Relaxed structures from a DFT study of Re on Ru's site at the coherent twin boundary on (111) in Ru (Fm-3m)

They can include metastable forms and reference structures, such as a clean host or a free molecule. Learned potentials proposed many of the starting structures, and made any amorphous part.

A guest at one site (ReRu191), relaxed in r2SCAN:
192
Lattice="8.0305 -4.6364 0 0 9.2729 0 0 0 34.8831" pbc="T T T"
Ru 4.016 -2.318 0.041
Ru 6.692 -2.319 0.041
Ru 0.001 0.001 0.036
Ru 2.677 0.001 0.039
Ru 5.352 0.001 0.036
Ru 1.339 2.318 0.039
Ru 4.015 2.318 0.039
Ru 6.692 2.317 0.041
Ru 0 4.637 0.041
Ru 2.677 4.635 0.036
Ru 5.353 4.637 0.041
Ru 1.338 6.955 0.041
Ru 5.354 -3.091 2.231
Ru 1.338 -0.773 2.229
Ru 4.016 -0.773 2.229
Ru 6.695 -0.774 2.234
Ru 0 1.545 2.229
Ru 2.677 1.545 2.232
Ru 5.354 1.545 2.229
Ru 1.339 3.864 2.229
Ru 4.015 3.864 2.229
Ru 6.69 3.862 2.234
Ru 0 6.182 2.231
Ru 2.677 6.185 2.234
Ru 6.694 -3.863 4.396
Ru 5.352 -1.544 4.396
Ru 8.026 -1.543 4.39
Ru 1.34 0.774 4.397
Ru 4.014 0.774 4.397
Ru 6.69 0.774 4.396
Ru 2.677 3.089 4.397
Ru 5.358 3.094 4.39
Ru 1.339 5.407 4.396
Ru 4.015 5.407 4.396
Ru 0.002 7.729 4.396
Ru 2.677 7.722 4.39
Ru 6.689 -2.318 6.625
Ru 0.002 0.001 6.621
Ru 2.677 -0.001 6.625
Ru 5.352 0.001 6.621
Ru 8.029 0.002 6.625
Ru 1.338 2.319 6.625
Ru 4.016 2.319 6.625
Ru 6.695 2.319 6.625
Ru 2.677 4.635 6.621
Ru 5.356 4.639 6.625
Ru 1.338 6.952 6.625
Ru 4.016 6.952 6.625
Ru 5.354 -3.091 8.762
Ru 8.028 -3.096 8.762
Ru 4.021 -0.772 8.762
Ru 6.692 -0.772 8.762
Re 2.677 1.545 8.762
Ru 5.356 1.54 8.762
Ru 1.342 3.869 8.762
Ru 4.012 3.869 8.762
Ru 6.693 3.864 8.762
Ru 0 6.182 8.762
Ru 2.677 6.181 8.762
Ru 1.333 8.501 8.762
Ru 6.689 -2.318 10.899
Ru 0.002 0.001 10.903
Ru 2.677 -0.001 10.898
Ru 5.352 0.001 10.903
Ru 8.029 0.002 10.899
Ru 1.338 2.319 10.898
Ru 4.016 2.319 10.898
Ru 6.695 2.319 10.899
Ru 2.677 4.635 10.903
Ru 5.356 4.639 10.899
Ru 1.338 6.952 10.899
Ru 4.016 6.952 10.899
Ru 6.694 -3.863 13.128
Ru 5.352 -1.544 13.128
Ru 8.026 -1.543 13.133
Ru 1.34 0.774 13.126
Ru 4.014 0.774 13.126
Ru 6.69 0.774 13.128
Ru 2.677 3.089 13.126
Ru 5.358 3.094 13.133
Ru 1.339 5.407 13.128
Ru 4.015 5.407 13.128
Ru 0.002 7.729 13.128
Ru 2.677 7.722 13.133
Ru 5.354 -3.091 15.292
Ru 1.338 -0.773 15.295
Ru 4.016 -0.773 15.295
Ru 6.695 -0.774 15.29
Ru 0 1.545 15.295
Ru 2.677 1.545 15.292
Ru 5.354 1.545 15.295
Ru 1.339 3.864 15.295
Ru 4.015 3.864 15.295
Ru 6.69 3.862 15.29
Ru 0 6.182 15.292
Ru 2.677 6.185 15.29
Ru 4.016 -2.318 17.482
Ru 6.692 -2.319 17.482
Ru 0.001 0.001 17.487
Ru 2.677 0.001 17.484
Ru 5.352 0.001 17.487
Ru 1.339 2.318 17.484
Ru 4.015 2.318 17.484
Ru 6.692 2.317 17.482
Ru 0 4.637 17.482
Ru 2.677 4.635 17.487
Ru 5.353 4.637 17.482
Ru 1.338 6.955 17.482
Ru 6.692 -3.864 19.674
Ru 2.677 -1.546 19.674
Ru 5.354 -1.546 19.674
Ru 1.338 0.772 19.674
Ru 4.016 0.772 19.674
Ru 6.692 0.773 19.674
Ru 0 3.091 19.674
Ru 2.677 3.092 19.674
Ru 5.354 3.091 19.674
Ru 1.338 5.41 19.674
Ru 4.015 5.41 19.674
Ru 0 7.727 19.674
Ru 5.354 -3.091 21.841
Ru 1.339 -0.773 21.84
Ru 4.015 -0.773 21.84
Ru 6.692 -0.773 21.84
Ru 0 1.546 21.84
Ru 2.677 1.545 21.842
Ru 5.354 1.546 21.84
Ru 1.338 3.863 21.84
Ru 4.016 3.863 21.84
Ru 6.692 3.864 21.84
Ru 0 6.182 21.841
Ru 2.677 6.182 21.84
Ru 4.015 -2.318 24.066
Ru 6.692 -2.318 24.066
Ru 0 0 24.066
Ru 2.677 0 24.066
Ru 5.354 0 24.066
Ru 1.338 2.318 24.066
Ru 4.016 2.318 24.066
Ru 6.692 2.318 24.066
Ru 0 4.636 24.066
Ru 2.677 4.636 24.066
Ru 5.354 4.636 24.066
Ru 1.339 6.955 24.066
Ru 6.692 -3.864 26.203
Ru 2.677 -1.545 26.203
Ru 5.354 -1.546 26.203
Ru 1.339 0.773 26.203
Ru 4.015 0.773 26.203
Ru 6.692 0.773 26.203
Ru 0 3.091 26.203
Ru 2.677 3.091 26.203
Ru 5.354 3.091 26.203
Ru 1.338 5.409 26.203
Ru 4.015 5.409 26.203
Ru 0 7.727 26.203
Ru 4.015 -2.318 28.34
Ru 6.692 -2.318 28.34
Ru 0 0 28.34
Ru 2.677 0 28.341
Ru 5.354 0 28.34
Ru 1.338 2.318 28.341
Ru 4.016 2.318 28.341
Ru 6.692 2.318 28.34
Ru 0 4.636 28.34
Ru 2.677 4.636 28.34
Ru 5.354 4.636 28.34
Ru 1.339 6.955 28.34
Ru 5.354 -3.091 30.566
Ru 1.339 -0.773 30.566
Ru 4.015 -0.773 30.566
Ru 6.692 -0.773 30.566
Ru 0 1.546 30.566
Ru 2.677 1.545 30.565
Ru 5.354 1.546 30.566
Ru 1.338 3.863 30.566
Ru 4.016 3.863 30.566
Ru 6.692 3.864 30.566
Ru 0 6.182 30.566
Ru 2.677 6.182 30.566
Ru 6.692 -3.864 32.732
Ru 2.677 -1.546 32.732
Ru 5.354 -1.546 32.732
Ru 1.338 0.772 32.732
Ru 4.016 0.772 32.732
Ru 6.692 0.773 32.732
Ru 0 3.091 32.732
Ru 2.677 3.092 32.732
Ru 5.354 3.091 32.732
Ru 1.338 5.41 32.732
Ru 4.015 5.41 32.732
Ru 0 7.727 32.732

A guest at one site (ReRu191), relaxed in r2SCAN:
192
Lattice="8.0305 -4.6364 0 0 9.2729 0 0 0 34.8831" pbc="T T T"
Ru 4.017 -2.319 0.042
Ru 6.692 -2.318 0.038
Ru 0 0 0.039
Ru 2.677 0 0.038
Ru 5.354 0 0.038
Ru 1.339 2.319 0.038
Ru 4.013 2.317 0.042
Ru 6.692 2.318 0.038
Ru 0 4.638 0.042
Ru 2.677 4.636 0.038
Ru 5.353 4.636 0.038
Ru 1.339 6.954 0.038
Ru 5.35 -3.089 2.225
Ru 1.338 -0.772 2.228
Ru 4.014 -0.772 2.231
Ru 6.692 -0.774 2.231
Ru 0 1.545 2.228
Ru 2.68 1.548 2.225
Ru 5.355 1.546 2.231
Ru 1.338 3.863 2.231
Ru 4.016 3.864 2.231
Ru 6.693 3.864 2.228
Ru 0 6.178 2.225
Ru 2.676 6.183 2.231
Ru 6.692 -3.864 4.398
Ru 2.676 -1.545 4.394
Ru 5.353 -1.546 4.397
Ru 1.338 0.773 4.398
Ru 4.015 0.774 4.397
Ru 6.693 0.772 4.397
Ru 0 3.09 4.394
Ru 2.678 3.091 4.397
Ru 5.354 3.091 4.394
Ru 1.338 5.409 4.397
Ru 4.015 5.41 4.397
Ru 0 7.728 4.398
Ru 4.017 -2.319 6.625
Ru 6.689 -2.32 6.623
Re 0 0 6.629
Ru 2.677 0.004 6.623
Ru 5.354 0 6.623
Ru 1.342 2.316 6.623
Ru 4.013 2.317 6.625
Ru 6.695 2.316 6.623
Ru 0 4.639 6.625
Ru 2.677 4.636 6.623
Ru 5.354 4.64 6.623
Ru 1.335 6.953 6.623
Ru 5.353 -3.091 8.763
Ru 1.341 -0.774 8.762
Ru 4.015 -0.773 8.763
Ru 6.693 -0.773 8.763
Ru 0 1.548 8.762
Ru 2.677 1.546 8.763
Ru 5.354 1.546 8.763
Ru 1.338 3.863 8.763
Ru 4.016 3.863 8.763
Ru 6.69 3.862 8.762
Ru 0 6.182 8.763
Ru 2.677 6.182 8.763
Ru 4.017 -2.319 10.899
Ru 6.688 -2.317 10.908
Ru 0 0 10.891
Ru 2.68 0.003 10.908
Ru 5.354 0 10.898
Ru 1.343 2.32 10.908
Ru 4.014 2.317 10.899
Ru 6.693 2.314 10.908
Ru 0 4.638 10.899
Ru 2.677 4.636 10.898
Ru 5.35 4.639 10.908
Ru 1.338 6.95 10.908
Ru 6.694 -3.865 13.128
Ru 2.677 -1.545 13.127
Ru 5.354 -1.545 13.127
Ru 1.337 0.772 13.128
Ru 4.015 0.772 13.127
Ru 6.692 0.773 13.127
Ru 0 3.091 13.127
Ru 2.676 3.091 13.127
Ru 5.354 3.091 13.127
Ru 1.339 5.41 13.127
Ru 4.015 5.408 13.127
Ru 0 7.729 13.128
Ru 5.353 -3.091 15.292
Ru 1.339 -0.773 15.293
Ru 4.015 -0.773 15.294
Ru 6.692 -0.773 15.294
Ru 0 1.546 15.293
Ru 2.677 1.546 15.292
Ru 5.354 1.545 15.294
Ru 1.339 3.864 15.294
Ru 4.015 3.864 15.294
Ru 6.692 3.863 15.293
Ru 0 6.182 15.292
Ru 2.677 6.182 15.294
Ru 4.015 -2.318 17.484
Ru 6.692 -2.318 17.484
Ru 0 0 17.484
Ru 2.677 0 17.484
Ru 5.354 0 17.483
Ru 1.338 2.318 17.484
Ru 4.015 2.318 17.484
Ru 6.692 2.318 17.484
Ru 0 4.636 17.484
Ru 2.677 4.636 17.483
Ru 5.354 4.636 17.484
Ru 1.338 6.955 17.484
Ru 6.692 -3.864 19.674
Ru 2.677 -1.545 19.674
Ru 5.354 -1.546 19.674
Ru 1.338 0.773 19.674
Ru 4.015 0.773 19.674
Ru 6.692 0.773 19.674
Ru 0 3.091 19.674
Ru 2.677 3.091 19.674
Ru 5.354 3.091 19.674
Ru 1.338 5.409 19.674
Ru 4.015 5.409 19.674
Ru 0 7.727 19.674
Ru 5.354 -3.091 21.84
Ru 1.338 -0.773 21.84
Ru 4.015 -0.773 21.84
Ru 6.692 -0.773 21.84
Ru 0 1.545 21.84
Ru 2.677 1.545 21.84
Ru 5.354 1.545 21.84
Ru 1.338 3.864 21.84
Ru 4.015 3.864 21.84
Ru 6.692 3.864 21.84
Ru 0 6.182 21.84
Ru 2.677 6.182 21.84
Ru 4.015 -2.318 24.066
Ru 6.692 -2.318 24.066
Ru 0 0 24.065
Ru 2.677 0 24.066
Ru 5.354 0 24.066
Ru 1.338 2.318 24.066
Ru 4.015 2.318 24.066
Ru 6.692 2.318 24.066
Ru 0 4.636 24.066
Ru 2.677 4.636 24.066
Ru 5.354 4.636 24.066
Ru 1.339 6.955 24.066
Ru 6.692 -3.864 26.203
Ru 2.677 -1.545 26.203
Ru 5.354 -1.545 26.203
Ru 1.338 0.773 26.203
Ru 4.015 0.773 26.203
Ru 6.692 0.773 26.203
Ru 0 3.091 26.203
Ru 2.677 3.091 26.203
Ru 5.354 3.091 26.203
Ru 1.338 5.409 26.203
Ru 4.015 5.409 26.203
Ru 0 7.727 26.203
Ru 4.015 -2.318 28.34
Ru 6.692 -2.318 28.34
Ru 0 0 28.339
Ru 2.677 0 28.34
Ru 5.354 0 28.34
Ru 1.339 2.318 28.34
Ru 4.015 2.318 28.34
Ru 6.692 2.318 28.34
Ru 0 4.637 28.34
Ru 2.677 4.636 28.34
Ru 5.354 4.637 28.34
Ru 1.338 6.955 28.34
Ru 5.353 -3.091 30.565
Ru 1.339 -0.773 30.566
Ru 4.015 -0.773 30.566
Ru 6.692 -0.773 30.566
Ru 0 1.546 30.566
Ru 2.677 1.546 30.565
Ru 5.354 1.545 30.566
Ru 1.339 3.864 30.566
Ru 4.015 3.864 30.566
Ru 6.692 3.864 30.566
Ru 0 6.181 30.565
Ru 2.677 6.182 30.566
Ru 6.692 -3.864 32.731
Ru 2.676 -1.545 32.729
Ru 5.354 -1.545 32.732
Ru 1.338 0.773 32.731
Ru 4.016 0.772 32.732
Ru 6.692 0.773 32.732
Ru 0 3.09 32.729
Ru 2.677 3.091 32.732
Ru 5.355 3.091 32.729
Ru 1.339 5.409 32.732
Ru 4.015 5.409 32.732
Ru 0 7.727 32.731

A guest at one site (ReRu191), relaxed in r2SCAN:
192
Lattice="8.0305 -4.6364 0 0 9.2729 0 0 0 34.8831" pbc="T T T"
Ru 4.013 -2.317 0.039
Ru 6.688 -2.316 0.033
Ru 0 0 0.037
Ru 2.677 0 0.037
Ru 5.352 0.001 0.039
Ru 1.338 2.318 0.037
Ru 4.02 2.321 0.033
Ru 6.694 2.319 0.039
Ru 0 4.634 0.039
Ru 2.677 4.634 0.039
Ru 5.356 4.638 0.039
Ru 1.338 6.949 0.033
Ru 5.352 -3.09 2.231
Ru 1.338 -0.771 2.228
Ru 4.015 -0.773 2.23
Ru 6.69 -0.772 2.231
Ru 0.001 1.545 2.228
Ru 2.676 1.545 2.228
Ru 5.356 1.547 2.231
Ru 1.338 3.864 2.23
Ru 4.018 3.865 2.231
Ru 6.692 3.864 2.23
Ru 0 6.179 2.231
Ru 2.677 6.179 2.231
Ru 2.678 -1.541 4.399
Ru 5.354 -1.546 4.398
Re 1.338 0.773 4.391
Ru 4.012 0.77 4.399
Ru 6.692 0.773 4.398
Ru 0.004 3.09 4.399
Ru 2.673 3.09 4.399
Ru 5.353 3.091 4.398
Ru 8.029 3.095 4.399
Ru 1.338 5.409 4.398
Ru 4.015 5.409 4.398
Ru 6.695 5.406 4.399
Ru 4.017 -2.318 6.625
Ru 6.69 -2.317 6.628
Ru 0.003 0.001 6.626
Ru 2.674 0.001 6.626
Ru 5.354 -0.001 6.625
Ru 1.338 2.315 6.626
Ru 4.017 2.319 6.628
Ru 6.691 2.319 6.625
Ru 0.001 4.637 6.625
Ru 2.676 4.637 6.625
Ru 5.353 4.635 6.625
Ru 1.338 6.952 6.628
Ru 1.338 -0.773 8.767
Ru 4.016 -0.773 8.767
Ru 6.693 -0.772 8.764
Ru -0.001 1.546 8.767
Ru 2.677 1.546 8.767
Ru 5.354 1.545 8.764
Ru 8.03 1.546 8.764
Ru 1.338 3.864 8.767
Ru 4.015 3.864 8.764
Ru 6.692 3.863 8.767
Ru 2.678 6.182 8.764
Ru 5.353 6.181 8.764
Ru 4.016 -2.318 10.9
Ru 6.692 -2.318 10.901
Ru 0 0 10.903
Ru 2.677 0 10.903
Ru 5.354 -0.001 10.9
Ru 1.338 2.318 10.903
Ru 4.016 2.318 10.901
Ru 6.692 2.319 10.9
Ru 0.001 4.637 10.9
Ru 2.676 4.637 10.9
Ru 5.354 4.636 10.9
Ru 1.338 6.954 10.901
Ru 6.692 -3.863 13.127
Ru 2.677 -1.546 13.127
Ru 5.354 -1.546 13.126
Ru 1.338 0.773 13.128
Ru 4.016 0.773 13.127
Ru 6.692 0.773 13.128
Ru -0.001 3.091 13.127
Ru 2.677 3.091 13.127
Ru 5.353 3.091 13.126
Ru 1.338 5.41 13.126
Ru 4.015 5.409 13.128
Ru 0 7.727 13.127
Ru 5.354 -3.091 15.293
Ru 1.338 -0.773 15.293
Ru 4.015 -0.773 15.293
Ru 6.692 -0.773 15.293
Ru 0 1.546 15.293
Ru 2.677 1.546 15.293
Ru 5.354 1.545 15.293
Ru 1.338 3.863 15.293
Ru 4.015 3.864 15.293
Ru 6.692 3.864 15.293
Ru 0 6.182 15.293
Ru 2.677 6.182 15.293
Ru 4.015 -2.318 17.483
Ru 6.692 -2.318 17.484
Ru 0 0 17.483
Ru 2.677 0 17.483
Ru 5.353 0 17.483
Ru 1.338 2.318 17.483
Ru 4.015 2.318 17.484
Ru 6.692 2.318 17.483
Ru 0 4.636 17.483
Ru 2.677 4.636 17.483
Ru 5.354 4.636 17.483
Ru 1.338 6.955 17.484
Ru 6.692 -3.864 19.674
Ru 2.677 -1.546 19.674
Ru 5.354 -1.545 19.674
Ru 1.338 0.773 19.675
Ru 4.015 0.773 19.674
Ru 6.692 0.773 19.674
Ru 0 3.091 19.674
Ru 2.677 3.091 19.674
Ru 5.354 3.091 19.674
Ru 1.338 5.409 19.674
Ru 4.015 5.409 19.674
Ru 0 7.727 19.674
Ru 5.354 -3.091 21.839
Ru 1.338 -0.773 21.839
Ru 4.015 -0.773 21.839
Ru 6.692 -0.773 21.839
Ru 0 1.545 21.839
Ru 2.677 1.545 21.839
Ru 5.354 1.545 21.839
Ru 1.338 3.864 21.839
Ru 4.015 3.864 21.839
Ru 6.692 3.864 21.839
Ru 0 6.182 21.839
Ru 2.677 6.182 21.839
Ru 4.015 -2.318 24.065
Ru 6.692 -2.318 24.065
Ru 0 0 24.065
Ru 2.677 0 24.065
Ru 5.354 0 24.065
Ru 1.338 2.318 24.065
Ru 4.016 2.318 24.065
Ru 6.692 2.318 24.065
Ru 0 4.636 24.065
Ru 2.677 4.636 24.065
Ru 5.354 4.637 24.065
Ru 1.338 6.954 24.065
Ru 6.692 -3.864 26.202
Ru 2.677 -1.545 26.202
Ru 5.354 -1.545 26.202
Ru 1.338 0.773 26.202
Ru 4.015 0.773 26.202
Ru 6.692 0.773 26.202
Ru 0 3.091 26.202
Ru 2.677 3.091 26.202
Ru 5.354 3.091 26.202
Ru 1.338 5.409 26.202
Ru 4.015 5.409 26.202
Ru 0 7.727 26.202
Ru 4.015 -2.318 28.339
Ru 6.692 -2.318 28.339
Ru -0.001 0 28.34
Ru 2.678 0 28.34
Ru 5.354 0 28.339
Ru 1.338 2.319 28.34
Ru 4.016 2.318 28.339
Ru 6.692 2.318 28.339
Ru 0 4.637 28.339
Ru 2.677 4.637 28.339
Ru 5.354 4.636 28.339
Ru 1.338 6.954 28.339
Ru 5.353 -3.092 30.566
Ru 1.338 -0.772 30.564
Ru 4.014 -0.772 30.562
Ru 6.692 -0.772 30.566
Ru 0 1.545 30.564
Ru 2.676 1.545 30.564
Ru 5.354 1.545 30.566
Ru 1.338 3.863 30.562
Ru 4.015 3.864 30.566
Ru 6.693 3.864 30.562
Ru -0.001 6.182 30.566
Ru 2.678 6.182 30.566
Ru 2.678 -1.546 32.729
Ru 5.356 -1.547 32.735
Ru 1.338 0.773 32.731
Ru 4.016 0.772 32.729
Ru 6.692 0.773 32.73
Ru 0 3.092 32.729
Ru 2.677 3.092 32.729
Ru 5.352 3.09 32.735
Ru 8.03 3.091 32.729
Ru 1.338 5.411 32.735
Ru 4.015 5.409 32.73
Ru 6.691 5.409 32.729

A guest at one site (ReRu191), relaxed in r2SCAN:
192
Lattice="8.0305 -4.6364 0 0 9.2729 0 0 0 34.8831" pbc="T T T"
Ru 6.69 -2.317 0.04
Ru 0 0 0.038
Ru 2.677 0.002 0.04
Ru 5.354 0 0.038
Ru 8.029 0.001 0.04
Ru 1.34 2.317 0.04
Ru 4.014 2.317 0.04
Ru 6.694 2.319 0.04
Ru 2.677 4.636 0.038
Ru 5.355 4.638 0.04
Ru 1.338 6.953 0.04
Ru 4.016 6.953 0.04
Ru 5.354 -3.091 2.232
Ru 1.341 -0.773 2.232
Ru 4.013 -0.773 2.232
Ru 6.692 -0.773 2.231
Ru 0.001 1.548 2.232
Re 2.677 1.545 2.235
Ru 5.353 1.548 2.232
Ru 1.337 3.862 2.232
Ru 4.017 3.862 2.232
Ru 6.692 3.864 2.231
Ru 0 6.182 2.232
Ru 2.677 6.182 2.231
Ru 2.677 -1.545 4.401
Ru 5.356 -1.548 4.399
Ru 1.34 0.774 4.399
Ru 4.014 0.774 4.399
Ru 6.695 0.772 4.399
Ru 0.001 3.091 4.401
Ru 2.677 3.089 4.399
Ru 5.353 3.091 4.401
Ru 8.028 3.089 4.399
Ru 1.338 5.412 4.399
Ru 4.016 5.412 4.399
Ru 6.689 5.408 4.399
Ru 4.015 -2.316 6.626
Ru 6.694 -2.319 6.626
Ru 2.677 0 6.627
Ru 5.358 -0.003 6.631
Ru 1.338 2.318 6.627
Ru 4.016 2.318 6.627
Ru 6.69 2.317 6.626
Ru 0.002 4.635 6.626
Ru 2.677 4.642 6.631
Ru 5.352 4.635 6.626
Ru 8.026 4.634 6.631
Ru 1.339 6.957 6.626
Ru 5.354 -3.091 8.764
Ru 1.339 -0.773 8.764
Ru 4.015 -0.773 8.764
Ru 6.692 -0.773 8.762
Ru 0 1.546 8.764
Ru 2.677 1.545 8.763
Ru 5.354 1.546 8.764
Ru 1.338 3.863 8.764
Ru 4.016 3.863 8.764
Ru 6.692 3.864 8.762
Ru 0 6.182 8.764
Ru 2.677 6.182 8.762
Ru 4.016 -2.318 10.901
Ru 6.691 -2.319 10.901
Ru 0 0 10.902
Ru 2.677 0 10.901
Ru 5.354 0 10.902
Ru 1.339 2.318 10.901
Ru 4.015 2.318 10.901
Ru 6.693 2.317 10.901
Ru 0 4.637 10.901
Ru 2.677 4.636 10.902
Ru 5.353 4.637 10.901
Ru 1.337 6.954 10.901
Ru 6.692 -3.864 13.127
Ru 2.677 -1.545 13.127
Ru 5.354 -1.545 13.127
Ru 1.338 0.772 13.127
Ru 4.016 0.772 13.127
Ru 6.692 0.773 13.127
Ru 0 3.091 13.127
Ru 2.677 3.091 13.127
Ru 5.354 3.091 13.127
Ru 1.339 5.409 13.127
Ru 4.015 5.409 13.127
Ru 0 7.728 13.127
Ru 5.354 -3.091 15.292
Ru 1.339 -0.773 15.292
Ru 4.015 -0.773 15.292
Ru 6.692 -0.773 15.292
Ru 0 1.546 15.292
Ru 2.677 1.545 15.292
Ru 5.354 1.546 15.292
Ru 1.338 3.864 15.292
Ru 4.015 3.864 15.292
Ru 6.692 3.864 15.292
Ru 0 6.182 15.292
Ru 2.677 6.182 15.292
Ru 4.015 -2.318 17.483
Ru 6.692 -2.318 17.483
Ru 0 0 17.483
Ru 2.677 0 17.483
Ru 5.354 0 17.483
Ru 1.338 2.318 17.483
Ru 4.015 2.318 17.483
Ru 6.692 2.318 17.483
Ru 0 4.636 17.483
Ru 2.677 4.636 17.483
Ru 5.354 4.636 17.483
Ru 1.339 6.955 17.483
Ru 6.692 -3.864 19.673
Ru 2.677 -1.545 19.673
Ru 5.354 -1.546 19.673
Ru 1.339 0.773 19.673
Ru 4.015 0.773 19.673
Ru 6.692 0.773 19.673
Ru 0 3.091 19.673
Ru 2.677 3.091 19.673
Ru 5.354 3.091 19.673
Ru 1.338 5.409 19.673
Ru 4.015 5.409 19.673
Ru 0 7.727 19.673
Ru 5.354 -3.091 21.838
Ru 1.338 -0.773 21.839
Ru 4.015 -0.773 21.839
Ru 6.692 -0.773 21.839
Ru 0 1.545 21.839
Ru 2.677 1.545 21.839
Ru 5.354 1.545 21.839
Ru 1.339 3.864 21.839
Ru 4.015 3.864 21.839
Ru 6.692 3.864 21.839
Ru 0 6.182 21.838
Ru 2.677 6.182 21.839
Ru 4.015 -2.318 24.065
Ru 6.693 -2.318 24.065
Ru 0 0 24.064
Ru 2.677 -0.001 24.065
Ru 5.354 0 24.064
Ru 1.338 2.319 24.065
Ru 4.016 2.319 24.065
Ru 6.692 2.318 24.065
Ru 0 4.636 24.065
Ru 2.677 4.637 24.064
Ru 5.354 4.636 24.065
Ru 1.339 6.955 24.065
Ru 6.692 -3.864 26.202
Ru 2.677 -1.546 26.202
Ru 5.354 -1.546 26.202
Ru 1.338 0.773 26.202
Ru 4.015 0.773 26.202
Ru 6.692 0.773 26.202
Ru 0 3.091 26.202
Ru 2.677 3.091 26.202
Ru 5.354 3.091 26.202
Ru 1.338 5.409 26.202
Ru 4.016 5.409 26.202
Ru 0 7.727 26.202
Ru 4.016 -2.318 28.34
Ru 6.692 -2.319 28.34
Ru 0.001 0.001 28.337
Ru 2.677 0 28.338
Ru 5.352 0.001 28.337
Ru 1.338 2.318 28.338
Ru 4.015 2.318 28.338
Ru 6.692 2.318 28.34
Ru 0 4.637 28.34
Ru 2.677 4.635 28.337
Ru 5.353 4.637 28.34
Ru 1.338 6.955 28.34
Ru 5.354 -3.091 30.564
Ru 1.338 -0.773 30.564
Ru 4.016 -0.773 30.564
Ru 6.693 -0.773 30.568
Ru 0 1.545 30.564
Ru 2.677 1.545 30.565
Ru 5.354 1.545 30.564
Ru 1.339 3.864 30.564
Ru 4.015 3.864 30.564
Ru 6.691 3.863 30.568
Ru 0 6.182 30.564
Ru 2.677 6.183 30.568
Ru 6.694 -3.863 32.731
Ru 5.352 -1.545 32.731
Ru 8.027 -1.543 32.726
Ru 1.339 0.773 32.729
Ru 4.015 0.773 32.729
Ru 6.69 0.774 32.731
Ru 2.677 3.09 32.729
Ru 5.357 3.093 32.726
Ru 1.338 5.407 32.731
Ru 4.015 5.407 32.731
Ru 0.002 7.728 32.731
Ru 2.677 7.723 32.726
